Relaxed structures from a DFT study of N2 adsorbed on TiN(111), with a full layer of O in the places of the next N

They can include metastable forms and reference structures, such as a clean host or a free molecule. Learned potentials proposed many of the starting structures, and made any amorphous part.

A slab (N38O24Ti48), relaxed in r2SCAN+rVV10 with the first 48 atoms held:
110
Lattice="10.3475 0 0 -5.1737 8.9612 0 0 0 26" pbc="T T F"
O 1.725 0 5
O 6.898 0 5
O -0.862 1.494 5
O 4.311 1.494 5
O 1.725 2.987 5
O 6.898 2.987 5
O -0.862 4.481 5
O 4.311 4.481 5
O -3.449 5.974 5
O 1.725 5.974 5
O -0.862 7.468 5
O 4.311 7.468 5
Ti 3.449 0 5.95
Ti 8.623 0 5.95
Ti 0.862 1.494 5.95
Ti 6.036 1.494 5.95
Ti -1.725 2.987 5.95
Ti 3.449 2.987 5.95
Ti 0.862 4.481 5.95
Ti 6.036 4.481 5.95
Ti -1.725 5.974 5.95
Ti 3.449 5.974 5.95
Ti -4.311 7.468 5.95
Ti 0.862 7.468 5.95
N 0 0 7.17
N 5.174 0 7.17
N 2.587 1.494 7.17
N 7.761 1.494 7.17
N 0 2.987 7.17
N 5.174 2.987 7.17
N -2.587 4.481 7.17
N 2.587 4.481 7.17
N 0 5.974 7.17
N 5.174 5.974 7.17
N -2.587 7.468 7.17
N 2.587 7.468 7.17
Ti 1.725 0 8.389
Ti 6.898 0 8.389
Ti -0.862 1.494 8.389
Ti 4.311 1.494 8.389
Ti 1.725 2.987 8.389
Ti 6.898 2.987 8.389
Ti -0.862 4.481 8.389
Ti 4.311 4.481 8.389
Ti -3.449 5.974 8.389
Ti 1.725 5.974 8.389
Ti -0.862 7.468 8.389
Ti 4.311 7.468 8.389
N 3.45 0.002 9.609
N 8.624 0.001 9.609
N 0.863 1.495 9.609
N 6.037 1.495 9.609
N -1.724 2.988 9.609
N 3.45 2.989 9.61
N 0.863 4.482 9.609
N 6.037 4.482 9.609
N -1.724 5.976 9.609
N 3.45 5.976 9.609
N -4.311 7.469 9.609
N 0.863 7.469 9.609
Ti 0.001 0.003 10.819
Ti 5.175 0.003 10.819
Ti 2.588 1.496 10.819
Ti 7.762 1.495 10.82
Ti 0.002 2.989 10.819
Ti 5.176 2.99 10.818
Ti -2.586 4.483 10.819
Ti 2.588 4.484 10.82
Ti 0.001 5.976 10.819
Ti 5.175 5.976 10.819
Ti -2.585 7.47 10.82
Ti 2.589 7.47 10.82
N 1.726 0.003 12.059
N 6.9 0.003 12.058
N -0.861 1.496 12.059
N 4.313 1.496 12.058
N 1.726 2.989 12.058
N 6.899 2.99 12.058
N -0.861 4.483 12.058
N 4.313 4.483 12.059
N -3.448 5.976 12.058
N 1.727 5.976 12.058
N -0.862 7.47 12.058
N 4.313 7.47 12.059
Ti 3.456 0.011 13.303
Ti 8.629 0.012 13.304
Ti 0.869 1.506 13.303
Ti 6.043 1.505 13.303
Ti -1.717 2.999 13.301
Ti 3.456 2.998 13.301
Ti 0.869 4.493 13.302
Ti 6.043 4.492 13.303
Ti -1.717 5.986 13.303
Ti 3.455 5.987 13.306
Ti -4.305 7.48 13.302
Ti 0.87 7.479 13.294
O 0.001 0.002 14.228
O 5.174 0.003 14.227
O 2.588 1.495 14.228
O 7.761 1.495 14.228
O 0.001 2.988 14.228
O 5.175 2.989 14.228
O -2.586 4.482 14.228
O 2.588 4.481 14.228
O 0 5.974 14.227
O 5.174 5.975 14.227
O -2.586 7.469 14.227
O 2.588 7.469 14.227
N 0.417 7.415 17.102
N -0.672 7.497 17.096

A slab (N38O24Ti48), relaxed in r2SCAN+rVV10 with the first 48 atoms held:
110
Lattice="10.3475 0 0 -5.1737 8.9612 0 0 0 26" pbc="T T F"
O 1.725 0 5
O 6.898 0 5
O -0.862 1.494 5
O 4.311 1.494 5
O 1.725 2.987 5
O 6.898 2.987 5
O -0.862 4.481 5
O 4.311 4.481 5
O -3.449 5.974 5
O 1.725 5.974 5
O -0.862 7.468 5
O 4.311 7.468 5
Ti 3.449 0 5.95
Ti 8.623 0 5.95
Ti 0.862 1.494 5.95
Ti 6.036 1.494 5.95
Ti -1.725 2.987 5.95
Ti 3.449 2.987 5.95
Ti 0.862 4.481 5.95
Ti 6.036 4.481 5.95
Ti -1.725 5.974 5.95
Ti 3.449 5.974 5.95
Ti -4.311 7.468 5.95
Ti 0.862 7.468 5.95
N 0 0 7.17
N 5.174 0 7.17
N 2.587 1.494 7.17
N 7.761 1.494 7.17
N 0 2.987 7.17
N 5.174 2.987 7.17
N -2.587 4.481 7.17
N 2.587 4.481 7.17
N 0 5.974 7.17
N 5.174 5.974 7.17
N -2.587 7.468 7.17
N 2.587 7.468 7.17
Ti 1.725 0 8.389
Ti 6.898 0 8.389
Ti -0.862 1.494 8.389
Ti 4.311 1.494 8.389
Ti 1.725 2.987 8.389
Ti 6.898 2.987 8.389
Ti -0.862 4.481 8.389
Ti 4.311 4.481 8.389
Ti -3.449 5.974 8.389
Ti 1.725 5.974 8.389
Ti -0.862 7.468 8.389
Ti 4.311 7.468 8.389
N 3.45 0.002 9.609
N 8.624 0.002 9.609
N 0.863 1.495 9.609
N 6.037 1.495 9.609
N -1.724 2.989 9.609
N 3.45 2.989 9.609
N 0.863 4.482 9.609
N 6.037 4.482 9.61
N -1.724 5.976 9.609
N 3.45 5.976 9.609
N -4.311 7.469 9.609
N 0.863 7.469 9.609
Ti 0.002 0.003 10.819
Ti 5.176 0.003 10.82
Ti 2.588 1.497 10.819
Ti 7.762 1.496 10.819
Ti 0.001 2.989 10.82
Ti 5.175 2.989 10.819
Ti -2.585 4.483 10.819
Ti 2.588 4.483 10.819
Ti 0.001 5.977 10.819
Ti 5.175 5.977 10.819
Ti -2.585 7.47 10.819
Ti 2.588 7.47 10.819
N 1.726 0.003 12.058
N 6.899 0.003 12.058
N -0.861 1.497 12.058
N 4.313 1.496 12.059
N 1.726 2.99 12.059
N 6.9 2.99 12.059
N -0.861 4.483 12.059
N 4.313 4.483 12.059
N -3.448 5.976 12.058
N 1.726 5.976 12.058
N -0.861 7.47 12.058
N 4.313 7.469 12.058
Ti 3.456 0.012 13.301
Ti 8.63 0.013 13.296
Ti 0.868 1.505 13.302
Ti 6.043 1.505 13.304
Ti -1.718 2.998 13.305
Ti 3.455 2.999 13.304
Ti 0.869 4.493 13.302
Ti 6.043 4.493 13.303
Ti -1.717 5.986 13.302
Ti 3.456 5.987 13.304
Ti -4.304 7.48 13.302
Ti 0.869 7.48 13.302
O 0.002 0 14.227
O 5.175 0.001 14.228
O 2.588 1.495 14.228
O 7.761 1.495 14.228
O 0.001 2.989 14.228
O 5.174 2.989 14.227
O -2.586 4.482 14.228
O 2.588 4.482 14.228
O 0.001 5.976 14.228
O 5.175 5.976 14.227
O -2.587 7.469 14.228
O 2.587 7.468 14.227
N 4.045 7.473 17.075
N 3.818 8.541 17.118

A slab (N38O24Ti48), relaxed in rev-vdW-DF2 with the first 48 atoms held:
110
Lattice="10.362 0 0 -5.181 8.9737 0 0 0 26.0364" pbc="T T F"
O 1.727 0 5.007
O 6.908 0 5.007
O -0.863 1.496 5.007
O 4.317 1.496 5.007
O 1.727 2.991 5.007
O 6.908 2.991 5.007
O -0.863 4.487 5.007
O 4.317 4.487 5.007
O -3.454 5.982 5.007
O 1.727 5.982 5.007
O -0.863 7.479 5.007
O 4.317 7.479 5.007
Ti 3.454 0 5.958
Ti 8.635 0 5.958
Ti 0.863 1.496 5.958
Ti 6.045 1.496 5.958
Ti -1.727 2.991 5.958
Ti 3.454 2.991 5.958
Ti 0.863 4.487 5.958
Ti 6.045 4.487 5.958
Ti -1.727 5.982 5.958
Ti 3.454 5.982 5.958
Ti -4.317 7.479 5.958
Ti 0.863 7.479 5.958
N 0 0 7.18
N 5.181 0 7.18
N 2.591 1.496 7.18
N 7.772 1.496 7.18
N 0 2.991 7.18
N 5.181 2.991 7.18
N -2.591 4.487 7.18
N 2.591 4.487 7.18
N 0 5.982 7.18
N 5.181 5.982 7.18
N -2.591 7.479 7.18
N 2.591 7.479 7.18
Ti 1.727 0 8.401
Ti 6.908 0 8.401
Ti -0.863 1.496 8.401
Ti 4.317 1.496 8.401
Ti 1.727 2.991 8.401
Ti 6.908 2.991 8.401
Ti -0.863 4.487 8.401
Ti 4.317 4.487 8.401
Ti -3.454 5.982 8.401
Ti 1.727 5.982 8.401
Ti -0.863 7.479 8.401
Ti 4.317 7.479 8.401
N 3.455 0.002 9.622
N 8.636 0.002 9.622
N 0.864 1.497 9.622
N 6.045 1.497 9.622
N -1.726 2.993 9.622
N 3.455 2.993 9.622
N 0.864 4.489 9.622
N 6.045 4.489 9.622
N -1.726 5.984 9.622
N 3.455 5.984 9.622
N -4.317 7.48 9.622
N 0.864 7.48 9.622
Ti 0.002 0.003 10.835
Ti 5.183 0.003 10.834
Ti 2.592 1.498 10.834
Ti 7.773 1.499 10.835
Ti 0.002 2.994 10.834
Ti 5.183 2.994 10.834
Ti -2.589 4.49 10.834
Ti 2.592 4.49 10.834
Ti 0.002 5.985 10.835
Ti 5.183 5.986 10.834
Ti -2.589 7.481 10.834
Ti 2.592 7.481 10.834
N 1.728 0.002 12.073
N 6.909 0.002 12.073
N -0.862 1.498 12.073
N 4.319 1.498 12.072
N 1.728 2.993 12.072
N 6.909 2.993 12.072
N -0.862 4.489 12.073
N 4.319 4.49 12.071
N -3.452 5.985 12.072
N 1.728 5.985 12.073
N -0.862 7.48 12.073
N 4.319 7.481 12.073
Ti 3.46 0.011 13.319
Ti 8.641 0.011 13.319
Ti 0.87 1.506 13.319
Ti 6.05 1.507 13.32
Ti -1.721 3.002 13.319
Ti 3.46 3.002 13.315
Ti 0.87 4.498 13.318
Ti 6.051 4.497 13.315
Ti -1.721 5.993 13.319
Ti 3.46 5.994 13.318
Ti -4.312 7.488 13.318
Ti 0.87 7.489 13.32
O 0.001 0.001 14.254
O 5.181 0.002 14.254
O 2.591 1.498 14.254
O 7.772 1.497 14.254
O 0.001 2.993 14.254
O 5.181 2.994 14.253
O -2.591 4.488 14.254
O 2.591 4.487 14.253
O 0 5.984 14.254
O 5.183 5.983 14.253
O -2.59 7.479 14.254
O 2.591 7.479 14.254
N 3.963 5.09 17.144
N 4.534 4.163 17.306

A slab (N38O24Ti48), relaxed in vdW-DF2 with the first 48 atoms held:
110
Lattice="10.6041 0 0 -5.3021 9.1834 0 0 0 26.6448" pbc="T T F"
O 1.768 0 5.124
O 7.069 0 5.124
O -0.883 1.531 5.124
O 4.418 1.531 5.124
O 1.768 3.061 5.124
O 7.069 3.061 5.124
O -0.883 4.592 5.124
O 4.418 4.592 5.124
O -3.535 6.122 5.124
O 1.768 6.122 5.124
O -0.883 7.653 5.124
O 4.418 7.653 5.124
Ti 3.534 0 6.098
Ti 8.837 0 6.098
Ti 0.883 1.531 6.098
Ti 6.186 1.531 6.098
Ti -1.768 3.061 6.098
Ti 3.534 3.061 6.098
Ti 0.883 4.592 6.098
Ti 6.186 4.592 6.098
Ti -1.768 6.122 6.098
Ti 3.534 6.122 6.098
Ti -4.418 7.653 6.098
Ti 0.883 7.653 6.098
N 0 0 7.348
N 5.302 0 7.348
N 2.651 1.531 7.348
N 7.953 1.531 7.348
N 0 3.061 7.348
N 5.302 3.061 7.348
N -2.651 4.592 7.348
N 2.651 4.592 7.348
N 0 6.122 7.348
N 5.302 6.122 7.348
N -2.651 7.653 7.348
N 2.651 7.653 7.348
Ti 1.768 0 8.597
Ti 7.069 0 8.597
Ti -0.883 1.531 8.597
Ti 4.418 1.531 8.597
Ti 1.768 3.061 8.597
Ti 7.069 3.061 8.597
Ti -0.883 4.592 8.597
Ti 4.418 4.592 8.597
Ti -3.535 6.122 8.597
Ti 1.768 6.122 8.597
Ti -0.883 7.653 8.597
Ti 4.418 7.653 8.597
N 0.884 1.532 9.832
N 6.187 1.532 9.832
N -1.766 6.124 9.832
N 3.535 6.124 9.832
N 3.536 0.001 9.852
N 8.838 0.001 9.852
N -1.767 3.063 9.852
N 3.535 3.063 9.852
N 0.885 4.593 9.852
N 6.187 4.593 9.852
N -4.418 7.654 9.852
N 0.884 7.654 9.852
Ti 0.017 0.03 11.092
Ti 5.319 0.03 11.092
Ti 2.622 1.533 11.087
Ti 7.924 1.533 11.088
Ti 0.017 3.038 11.088
Ti 5.319 3.037 11.086
Ti -2.634 4.621 11.092
Ti 2.668 4.621 11.092
Ti -0.029 6.125 11.089
Ti 5.273 6.125 11.088
Ti -2.634 7.629 11.089
Ti 2.668 7.629 11.089
N 4.433 1.532 12.349
N 4.413 4.605 12.349
N -3.521 6.125 12.35
N 1.763 0.013 12.35
N 7.064 0.013 12.35
N -0.87 1.533 12.35
N 1.761 3.052 12.352
N 7.064 3.051 12.352
N -0.889 4.605 12.351
N 1.781 6.125 12.351
N -0.889 7.644 12.353
N 4.413 7.644 12.353
Ti 3.54 0.008 13.57
Ti 8.843 0.009 13.57
Ti -1.763 3.071 13.569
Ti 3.538 3.07 13.565
Ti 0.89 4.6 13.57
Ti 6.192 4.6 13.565
Ti -4.415 7.662 13.569
Ti 0.887 7.662 13.57
Ti 0.89 1.541 13.786
Ti 6.191 1.542 13.788
Ti -1.762 6.132 13.787
Ti 3.54 6.134 13.789
O 0.01 0.017 14.567
O 5.312 0.018 14.567
O 2.639 1.533 14.569
O 7.939 1.532 14.569
O 0.008 3.05 14.569
O 5.309 3.051 14.567
O -2.643 4.608 14.568
O 2.662 4.607 14.566
O -0.014 6.123 14.569
O 5.29 6.122 14.568
O -2.644 7.642 14.569
O 2.658 7.643 14.569
N 4.261 4.943 17.426
N 4.868 4.046 17.62
